Relaxed crystal structures

Zr2Au3 (P4/nmm), relaxed in r2SCAN+rVV10:
{"group": "P4/nmm", "origin": 2, "cell": {"a": 3.544, "c": 15.117}, "sites": [["Zr", "2c", 0.25, 0.25, 0.0629], ["Zr", "2c", 0.25, 0.25, 0.6463], ["Au", "2c", 0.25, 0.25, 0.2579], ["Au", "2c", 0.25, 0.25, 0.4527], ["Au", "2c", 0.25, 0.25, 0.8428]]}

Zr2Au3 (P4/nmm), relaxed in PBEsol:
{"group": "P4/nmm", "origin": 2, "cell": {"a": 3.529, "c": 15.02}, "sites": [["Zr", "2c", 0.25, 0.25, 0.0627], ["Zr", "2c", 0.25, 0.25, 0.6464], ["Au", "2c", 0.25, 0.25, 0.2579], ["Au", "2c", 0.25, 0.25, 0.4526], ["Au", "2c", 0.25, 0.25, 0.8431]]}

Zr2Ag3 (P4/nmm), relaxed in r2SCAN+rVV10:
{"group": "P4/nmm", "origin": 2, "cell": {"a": 3.503, "c": 15.548}, "sites": [["Zr", "2c", 0.25, 0.25, 0.0604], ["Zr", "2c", 0.25, 0.25, 0.6461], ["Ag", "2c", 0.25, 0.25, 0.2543], ["Ag", "2c", 0.25, 0.25, 0.455], ["Ag", "2c", 0.25, 0.25, 0.8381]]}

Zr2In3 (P4/m), relaxed in r2SCAN+rVV10:
{"group": "P4/m", "cell": {"a": 7.006, "c": 4.457}, "sites": [["Zr", "4j", 0.1973, 0.3767, 0], ["In", "1a", 0, 0, 0], ["In", "1d", 0.5, 0.5, 0.5], ["In", "4k", 0.1039, 0.6853, 0.5]]}

Zr2Al3 (Fdd2), relaxed in r2SCAN+rVV10:
{"group": "Fdd2", "cell": {"a": 9.574, "b": 13.915, "c": 5.559}, "sites": [["Zr", "16b", 0.0687, 0.1973, 0], ["Al", "8a", 0, 0, 0.1402], ["Al", "16b", 0.0689, 0.1155, 0.5079]]}
